Relaxed structures: 4H SiC(0001)A on P-3m1 CaMg2N2(0001)

4 cells of SiC(0001)A on 3 of CaMg2N2(0001), with [2-1-10] along [1-100]; the film is strained by −0.7% and −0.7% in the plane and +0.2% along its normal. The learned potential PET-MAD placed the film on the substrate, for up to three pairs of terminations. DFT then relaxed up to 6 Å on each side of the interface, with the rest of the substrate held and the rest of the film rigid, and the same atoms of each slab alone.

The interface (40 C, 9 Ca, 18 Mg, 18 N and 40 Si atoms), relaxed in r2SCAN+rVV10:
125
Lattice="0 6.1023 0 -5.2847 -3.0511 0 0 0 56" pbc="T T F"
Mg -3.523 -2.032 6.723
Mg -1.761 1.019 6.723
Mg 0 4.07 6.723
N -5.284 -1.016 7.314
N -1.761 -1.016 7.314
N -3.522 2.035 7.314
Ca -5.278 -3.047 8.916
Ca -3.517 0.004 8.916
Ca -1.755 3.055 8.916
N -5.284 1.017 10.542
N -1.761 1.017 10.542
N -3.522 4.068 10.542
Mg -5.284 -1.017 11.087
Mg -1.761 -1.017 11.087
Mg -3.523 2.034 11.087
Mg -3.523 -2.034 12.776
Mg -1.762 1.017 12.776
Mg 0 4.068 12.776
N -1.762 -1.017 13.335
N -3.523 2.034 13.335
N 0 2.034 13.335
Ca -3.523 0 14.951
Ca 0 0 14.951
Ca -1.762 3.051 14.951
N -3.523 -2.034 16.568
N -1.762 1.017 16.568
N 0 4.068 16.568
Mg -1.762 -1.017 17.126
Mg -3.523 2.034 17.126
Mg 0 2.034 17.126
Mg -1.723 1.045 18.848
Mg -3.507 4.015 18.813
Mg -0.045 4.102 18.812
N -5.251 -1.001 19.4
N -1.787 -1.017 19.375
N -3.546 2.013 19.371
Ca -3.501 0.023 20.739
Ca -5.257 -2.942 21.125
Ca -1.641 3.014 21.167
N -1.883 0.949 22.177
N -0.174 4.299 22.877
Mg -1.97 -0.84 23.026
Mg -3.516 1.734 23.026
N -3.358 3.745 22.953
Mg -0.4 1.718 24.125
Si -3.068 3.478 24.743
Si -0.313 4.55 24.688
C -1.192 0.038 25.203
Si -2.953 0.201 25.235
C -3.857 1.784 25.306
C -1.357 3.24 25.319
C -3.946 -1.221 25.443
Si -1.233 0.149 27.175
Si -1.29 3.23 27.158
Si -3.938 -1.298 27.266
Si -3.906 1.744 27.26
C -2.136 1.687 27.826
C -4.819 0.228 27.86
C -4.788 3.254 27.856
C -2.154 4.757 27.869
Si -4.804 0.199 29.746
Si -2.147 1.71 29.735
Si -2.148 4.766 29.739
Si -4.799 3.243 29.756
C -3.915 -1.334 30.38
C -1.273 0.191 30.38
C -3.915 1.717 30.38
C -1.273 3.242 30.38
Si -3.916 -1.334 32.264
Si -1.274 0.191 32.264
Si -3.916 1.717 32.264
Si -1.274 3.242 32.264
C -3.036 0.191 32.895
C -0.393 1.717 32.895
C -3.036 3.242 32.895
C -0.393 4.768 32.895
Si -3.035 0.191 34.786
Si -0.393 1.717 34.786
Si -3.035 3.243 34.786
Si -0.393 4.768 34.786
C -3.916 -1.334 35.423
C -1.274 0.192 35.423
C -3.916 1.718 35.423
C -1.274 3.243 35.423
Si -3.916 -1.334 37.307
Si -1.274 0.191 37.307
Si -3.916 1.717 37.307
Si -1.274 3.243 37.307
C -4.796 0.192 37.939
C -2.154 1.717 37.939
C -4.796 3.243 37.939
C -2.154 4.769 37.939
Si -4.795 0.191 39.83
Si -2.153 1.717 39.83
Si -4.795 3.242 39.83
Si -2.153 4.768 39.83
C -3.915 -1.334 40.467
C -1.273 0.191 40.467
C -3.915 1.717 40.467
C -1.273 3.242 40.467
Si -3.916 -1.334 42.352
Si -1.274 0.191 42.352
Si -3.916 1.717 42.352
Si -1.274 3.242 42.352
C -3.036 0.191 42.982
C -0.393 1.717 42.982
C -3.036 3.242 42.982
C -0.393 4.768 42.982
Si -3.016 0.155 44.87
Si -0.394 1.715 44.919
Si -3.017 3.274 44.871
Si -0.434 4.765 44.87
C -3.918 1.715 45.318
C -3.923 -1.335 45.556
C -1.271 0.196 45.555
C -1.271 3.235 45.556
Si -3.914 1.717 47.095
Si -3.899 -1.335 47.579
Si -1.284 0.175 47.58
Si -1.284 3.255 47.58
C -2.155 4.766 47.946
C -4.736 0.298 48.03
C -2.28 1.715 48.03
C -4.736 3.136 48.025
Si -3.923 1.712 49.293

The strained slab of 4H SiC(0001)A alone (40 C and 40 Si atoms), relaxed in r2SCAN+rVV10:
80
Lattice="0 6.1023 0 -5.2847 -3.0511 0 0 0 38.4" pbc="T T F"
Si -3.009 0.148 7.085
Si -3.011 3.291 7.083
Si -0.449 4.773 7.085
C -3.926 -1.331 7.335
C -1.271 0.202 7.342
C -1.271 3.239 7.335
C -3.918 1.719 7.372
Si -3.934 -1.33 9.224
Si -1.266 0.212 9.224
Si -1.267 3.232 9.223
Si -3.918 1.721 9.336
C -4.801 0.192 9.887
C -2.152 1.722 9.888
C -4.8 3.251 9.888
C -2.155 4.774 9.895
Si -4.801 0.192 11.79
Si -2.15 1.722 11.79
Si -4.8 3.252 11.79
Si -2.155 4.773 11.769
C -3.917 -1.329 12.416
C -1.275 0.196 12.416
C -3.917 1.722 12.416
C -1.275 3.248 12.416
Si -3.918 -1.329 14.301
Si -1.276 0.197 14.301
Si -3.918 1.722 14.301
Si -1.276 3.248 14.301
C -3.038 0.196 14.931
C -0.395 1.722 14.931
C -3.038 3.248 14.931
C -0.395 4.773 14.931
Si -3.038 0.197 16.823
Si -0.395 1.722 16.823
Si -3.038 3.248 16.823
Si -0.395 4.773 16.823
C -3.918 -1.328 17.46
C -1.276 0.197 17.46
C -3.918 1.723 17.46
C -1.276 3.248 17.46
Si -3.918 -1.329 19.344
Si -1.276 0.197 19.344
Si -3.918 1.722 19.344
Si -1.276 3.248 19.344
C -4.799 0.197 19.975
C -2.156 1.723 19.975
C -4.799 3.248 19.975
C -2.156 4.774 19.975
Si -4.797 0.197 21.866
Si -2.155 1.722 21.866
Si -4.797 3.248 21.866
Si -2.155 4.773 21.866
C -3.917 -1.329 22.504
C -1.275 0.196 22.504
C -3.917 1.722 22.504
C -1.275 3.248 22.504
Si -3.918 -1.329 24.388
Si -1.276 0.197 24.388
Si -3.918 1.722 24.388
Si -1.276 3.248 24.388
C -3.038 0.196 25.019
C -0.395 1.722 25.019
C -3.038 3.248 25.019
C -0.395 4.773 25.019
Si -3.018 0.161 26.907
Si -3.019 3.28 26.907
Si -0.436 4.771 26.907
Si -0.396 1.721 26.956
C -3.92 1.72 27.354
C -3.926 -1.33 27.592
C -1.273 0.201 27.592
C -1.274 3.24 27.593
Si -3.916 1.722 29.131
Si -3.901 -1.33 29.616
Si -1.286 0.181 29.617
Si -1.286 3.26 29.616
C -2.157 4.771 29.982
C -4.738 0.303 30.066
C -2.282 1.72 30.066
C -4.738 3.141 30.062
Si -3.925 1.717 31.329

The interface (40 C, 9 Ca, 18 Mg, 18 N and 40 Si atoms), relaxed in r2SCAN+rVV10:
125
Lattice="0 6.1023 0 -5.2847 -3.0511 0 0 0 56" pbc="T T F"
Mg -3.523 -2.032 6.631
Mg -1.761 1.019 6.631
Mg 0 4.07 6.631
N -5.284 -1.016 7.223
N -1.761 -1.016 7.223
N -3.522 2.035 7.223
Ca -5.278 -3.047 8.824
Ca -3.517 0.004 8.824
Ca -1.755 3.055 8.824
N -5.284 1.017 10.45
N -1.761 1.017 10.45
N -3.522 4.068 10.45
Mg -5.284 -1.017 10.995
Mg -1.761 -1.017 10.995
Mg -3.523 2.034 10.995
Mg -3.523 -2.034 12.684
Mg -1.762 1.017 12.684
Mg 0 4.068 12.684
N -1.762 -1.017 13.243
N -3.523 2.034 13.243
N 0 2.034 13.243
Ca -3.523 0 14.859
Ca 0 0 14.859
Ca -1.762 3.051 14.859
N -3.523 -2.034 16.476
N -1.762 1.017 16.476
N 0 4.068 16.476
Mg -1.762 -1.017 17.034
Mg -3.523 2.034 17.034
Mg 0 2.034 17.034
Mg -1.762 1.018 18.743
Mg -3.522 4.068 18.727
Mg -0.001 4.067 18.728
N -1.762 -1.011 19.291
N -3.519 2.032 19.291
N -0.004 2.031 19.291
Ca -3.611 -0.051 20.904
Ca -5.194 3.002 20.902
Ca -1.763 3.151 20.913
N -3.523 -2.03 22.343
N -0.001 4.072 22.334
N -1.772 1.049 23.024
Mg -4.745 -0.696 23.493
Mg -4.066 2.344 23.493
Mg -1.754 4.463 23.495
C -1.765 1.008 24.224
Si -4.428 -0.477 26.111
Si -4.417 2.528 26.111
Si -1.74 4.087 26.114
Si -1.766 1.025 26.26
C -2.654 -0.494 26.789
C -0.005 1.02 26.786
C -2.64 2.556 26.784
C -0.005 4.08 26.824
Si -2.65 -0.493 28.681
Si -0.007 1.025 28.681
Si -2.642 2.554 28.68
Si -0.005 4.081 28.683
C -3.528 -2.023 29.302
C -0.889 -0.497 29.319
C -3.527 1.032 29.319
C -0.884 2.552 29.318
Si -3.528 -2.021 31.203
Si -0.886 -0.496 31.203
Si -3.528 1.03 31.203
Si -0.886 2.555 31.203
C -2.648 -0.496 31.84
C -0.005 1.03 31.84
C -2.648 2.555 31.84
C -0.005 4.081 31.84
Si -2.649 -0.496 33.725
Si -0.006 1.03 33.725
Si -2.649 2.555 33.725
Si -0.006 4.081 33.725
C -4.411 -0.496 34.355
C -1.768 1.03 34.355
C -4.411 2.555 34.355
C -1.768 4.081 34.355
Si -4.411 -0.496 36.246
Si -1.768 1.03 36.246
Si -4.411 2.555 36.246
Si -1.768 4.081 36.246
C -2.649 -0.495 36.884
C -0.006 1.03 36.884
C -2.649 2.556 36.884
C -0.006 4.082 36.884
Si -2.649 -0.496 38.768
Si -0.006 1.03 38.768
Si -2.649 2.555 38.768
Si -0.006 4.081 38.768
C -3.529 -2.021 39.399
C -0.887 -0.495 39.399
C -3.529 1.031 39.399
C -0.887 2.556 39.399
Si -3.528 -2.021 41.29
Si -0.886 -0.496 41.29
Si -3.528 1.03 41.29
Si -0.886 2.555 41.29
C -2.648 -0.496 41.928
C -0.005 1.03 41.928
C -2.648 2.555 41.928
C -0.005 4.081 41.928
Si -2.649 -0.496 43.812
Si -0.006 1.03 43.812
Si -2.649 2.555 43.812
Si -0.006 4.081 43.812
C -4.411 -0.496 44.443
C -1.768 1.03 44.443
C -4.411 2.555 44.443
C -1.768 4.081 44.443
Si -4.419 -0.51 46.339
Si -1.756 1.028 46.338
Si -4.419 2.565 46.338
Si -1.768 4.079 46.339
C -2.66 -0.479 46.95
C -0.008 1.028 46.946
C -2.661 2.536 46.949
C -5.271 1.029 46.95
Si -2.563 -0.646 48.856
Si -0.011 1.032 48.943
Si -2.574 2.697 48.861
Si -0.172 4.087 48.864
C -3.557 -2.019 49.37
C -0.878 -0.473 49.379
C -0.879 2.54 49.366

The strained slab of 4H SiC(0001)A alone (40 C and 40 Si atoms), relaxed in r2SCAN+rVV10:
80
Lattice="0 6.1023 0 -5.2847 -3.0511 0 0 0 38.4" pbc="T T F"
C -0.882 -0.5 6.989
Si -1.668 0.857 8.08
Si -4.6 2.549 8.081
Si -1.667 4.243 8.08
C -2.645 2.55 8.418
Si -4.407 -0.502 8.639
C -5.281 -2.015 8.929
C -2.659 -0.502 8.928
C -5.28 1.011 8.929
Si -2.645 2.549 10.616
Si -2.644 -0.503 10.783
Si -0.004 1.021 10.783
Si -0.004 4.075 10.784
C -0.884 -0.503 11.394
C -3.516 1.041 11.362
C -0.905 2.548 11.363
C -3.516 4.056 11.363
Si -3.526 -2.029 13.267
Si -0.884 -0.503 13.267
Si -3.526 1.022 13.267
Si -0.884 2.548 13.267
C -2.646 -0.503 13.904
C -0.004 1.022 13.904
C -2.646 2.548 13.904
C -0.004 4.073 13.904
Si -2.647 -0.503 15.789
Si -0.004 1.022 15.789
Si -2.647 2.548 15.789
Si -0.004 4.073 15.789
C -4.409 -0.503 16.419
C -1.767 1.022 16.419
C -4.409 2.548 16.419
C -1.767 4.073 16.419
Si -4.409 -0.503 18.31
Si -1.766 1.023 18.31
Si -4.409 2.548 18.31
Si -1.766 4.074 18.31
C -2.647 -0.502 18.947
C -0.005 1.023 18.947
C -2.647 2.549 18.947
C -0.005 4.074 18.947
Si -2.647 -0.503 20.831
Si -0.005 1.022 20.831
Si -2.647 2.548 20.831
Si -0.005 4.074 20.831
C -3.527 -2.028 21.463
C -0.885 -0.503 21.463
C -3.527 1.023 21.463
C -0.885 2.549 21.463
Si -3.526 -2.029 23.354
Si -0.884 -0.503 23.354
Si -3.526 1.022 23.354
Si -0.884 2.548 23.354
C -2.646 -0.503 23.991
C -0.004 1.022 23.991
C -2.646 2.548 23.991
C -0.004 4.073 23.991
Si -2.647 -0.503 25.876
Si -0.004 1.022 25.876
Si -2.647 2.548 25.876
Si -0.004 4.073 25.876
C -4.409 -0.503 26.507
C -1.767 1.022 26.507
C -4.409 2.548 26.507
C -1.767 4.073 26.507
Si -4.418 -0.518 28.402
Si -1.754 1.021 28.402
Si -4.417 2.558 28.402
Si -1.767 4.071 28.403
C -2.659 -0.487 29.014
C -5.27 1.021 29.014
C -0.006 1.02 29.01
C -2.659 2.529 29.012
Si -2.561 -0.654 30.919
Si -2.572 2.689 30.925
Si -0.17 4.079 30.927
Si -0.01 1.025 31.007
C -3.556 -2.027 31.434
C -0.876 -0.48 31.442
C -0.878 2.533 31.43

The interface (40 C, 9 Ca, 18 Mg, 18 N and 40 Si atoms), relaxed in r2SCAN+rVV10:
125
Lattice="0 6.1023 0 -5.2847 -3.0511 0 0 0 56" pbc="T T F"
Mg -3.523 -2.032 6.623
Mg -1.761 1.019 6.623
Mg 0 4.07 6.623
N -5.284 -1.016 7.214
N -1.761 -1.016 7.214
N -3.522 2.035 7.214
Ca -5.278 -3.047 8.816
Ca -3.517 0.004 8.816
Ca -1.755 3.055 8.816
N -5.284 1.017 10.442
N -1.761 1.017 10.442
N -3.522 4.068 10.442
Mg -5.284 -1.017 10.987
Mg -1.761 -1.017 10.987
Mg -3.523 2.034 10.987
Mg -3.523 -2.034 12.676
Mg -1.762 1.017 12.676
Mg 0 4.068 12.676
N -1.762 -1.017 13.234
N -3.523 2.034 13.234
N 0 2.034 13.234
Ca -3.523 0 14.851
Ca 0 0 14.851
Ca -1.762 3.051 14.851
N -3.523 -2.034 16.468
N -1.762 1.017 16.468
N 0 4.068 16.468
Mg -1.762 -1.017 17.026
Mg -3.523 2.034 17.026
Mg 0 2.034 17.026
Mg -3.523 -2.034 18.72
Mg -1.762 1.017 18.719
Mg 0 4.068 18.736
N -3.528 2.032 19.283
N -0.001 2.039 19.284
N -1.758 5.083 19.283
Ca -3.434 -0.051 20.9
Ca -0.002 0.106 20.898
Ca -1.853 2.998 20.9
N -3.524 -2.034 22.327
N -1.764 1.016 22.336
N -5.284 1.001 23.049
Mg -5.281 -1.647 23.492
Mg -2.314 -0.704 23.493
Mg -2.981 2.355 23.493
C -0.004 4.069 24.247
Si -5.265 -2.033 26.107
Si -2.655 -0.538 26.108
Si -2.666 2.557 26.107
Si -0.005 4.064 26.285
C -0.882 -0.506 26.792
C -3.524 1.005 26.791
C -0.895 2.538 26.791
C -3.528 4.063 26.821
Si -0.884 -0.509 28.694
Si -3.523 1.007 28.694
Si -0.891 2.534 28.694
Si -3.528 4.061 28.688
C -2.644 -0.515 29.332
C -0.006 1.013 29.332
C -2.649 2.534 29.332
C -0.005 4.061 29.329
Si -2.647 -0.516 31.215
Si -0.004 1.01 31.215
Si -2.647 2.535 31.215
Si -0.004 4.061 31.215
C -4.409 -0.516 31.845
C -1.767 1.009 31.845
C -4.409 2.535 31.845
C -1.767 4.06 31.845
Si -4.409 -0.516 33.736
Si -1.766 1.01 33.736
Si -4.409 2.535 33.736
Si -1.766 4.061 33.736
C -2.647 -0.515 34.374
C -0.004 1.01 34.374
C -2.647 2.536 34.374
C -0.004 4.061 34.374
Si -2.647 -0.516 36.258
Si -0.005 1.01 36.258
Si -2.647 2.535 36.258
Si -0.005 4.061 36.258
C -3.527 1.01 36.889
C -0.885 2.536 36.889
C -3.527 4.061 36.889
C -0.885 5.587 36.889
Si -3.526 1.009 38.78
Si -0.884 2.535 38.78
Si -3.526 4.061 38.78
Si -0.884 5.586 38.78
C -2.646 -0.516 39.418
C -0.003 1.009 39.418
C -2.646 2.535 39.418
C -0.003 4.061 39.418
Si -2.647 -0.516 41.302
Si -0.004 1.01 41.302
Si -2.647 2.535 41.302
Si -0.004 4.061 41.302
C -4.409 -0.516 41.933
C -1.767 1.009 41.933
C -4.409 2.535 41.933
C -1.767 4.06 41.933
Si -4.409 -0.516 43.824
Si -1.766 1.01 43.824
Si -4.409 2.535 43.824
Si -1.766 4.061 43.824
C -2.647 -0.515 44.461
C -0.004 1.01 44.461
C -2.647 2.536 44.461
C -0.004 4.061 44.461
Si -2.647 -0.517 46.349
Si -0.014 1.023 46.36
Si -2.631 2.534 46.361
Si -0.014 4.045 46.36
C -3.521 -2.028 46.949
C -0.902 -0.516 46.949
C -3.52 0.994 46.949
C -0.886 2.535 46.945
Si -3.603 1.135 48.867
Si -0.886 2.536 48.939
Si -3.609 3.927 48.864
Si -0.726 5.586 48.86
C -0.018 1.029 49.374
C -2.627 2.533 49.37
C -0.014 4.043 49.371

The strained slab of 4H SiC(0001)A alone (40 C and 40 Si atoms), relaxed in r2SCAN+rVV10:
80
Lattice="0 6.1023 0 -5.2847 -3.0511 0 0 0 38.4" pbc="T T F"
C -4.411 2.534 6.986
Si -5.192 -2.217 8.076
Si -5.192 1.182 8.076
Si -2.852 2.533 8.077
C -0.889 2.533 8.424
Si -2.651 -0.518 8.662
C -3.524 -2.03 8.935
C -0.905 -0.518 8.934
C -3.523 0.994 8.934
Si -0.889 2.533 10.617
Si -3.535 1.014 10.797
Si -3.535 4.052 10.797
Si -0.881 5.584 10.797
C -2.65 -0.518 11.427
C -0.018 1.024 11.375
C -2.632 2.533 11.375
C -0.018 4.042 11.375
Si -2.651 -0.518 13.28
Si -0.009 1.008 13.28
Si -2.651 2.533 13.28
Si -0.009 4.059 13.28
C -4.413 -0.518 13.911
C -1.771 1.008 13.911
C -4.413 2.533 13.911
C -1.771 4.059 13.911
Si -4.413 -0.517 15.802
Si -1.771 1.008 15.802
Si -4.413 2.534 15.802
Si -1.771 4.059 15.802
C -2.651 -0.517 16.439
C -0.009 1.009 16.439
C -2.651 2.534 16.439
C -0.009 4.06 16.439
Si -2.651 -0.518 18.323
Si -0.009 1.008 18.323
Si -2.651 2.534 18.323
Si -0.009 4.059 18.323
C -3.532 1.009 18.954
C -0.89 2.534 18.954
C -3.532 4.06 18.954
C -0.89 5.585 18.954
Si -3.53 1.008 20.846
Si -0.888 2.533 20.846
Si -3.53 4.059 20.846
Si -0.888 5.585 20.846
C -2.65 -0.518 21.483
C -0.008 1.008 21.483
C -2.65 2.533 21.483
C -0.008 4.059 21.483
Si -2.651 -0.518 23.367
Si -0.009 1.008 23.367
Si -2.651 2.533 23.367
Si -0.009 4.059 23.367
C -4.413 -0.518 23.998
C -1.771 1.008 23.998
C -4.413 2.533 23.998
C -1.771 4.059 23.998
Si -4.413 -0.517 25.889
Si -1.771 1.008 25.889
Si -4.413 2.534 25.889
Si -1.771 4.059 25.889
C -2.651 -0.517 26.526
C -0.009 1.009 26.526
C -2.651 2.534 26.526
C -0.009 4.06 26.526
Si -2.652 -0.519 28.414
Si -0.018 1.022 28.425
Si -2.636 2.533 28.426
Si -0.018 4.044 28.425
C -3.525 -2.029 29.015
C -0.907 -0.518 29.014
C -3.524 0.992 29.014
C -0.891 2.533 29.01
Si -3.607 1.133 30.932
Si -3.613 3.925 30.93
Si -0.731 5.585 30.925
Si -0.89 2.535 31.004
C -0.022 1.027 31.44
C -2.632 2.531 31.436
C -0.018 4.041 31.436
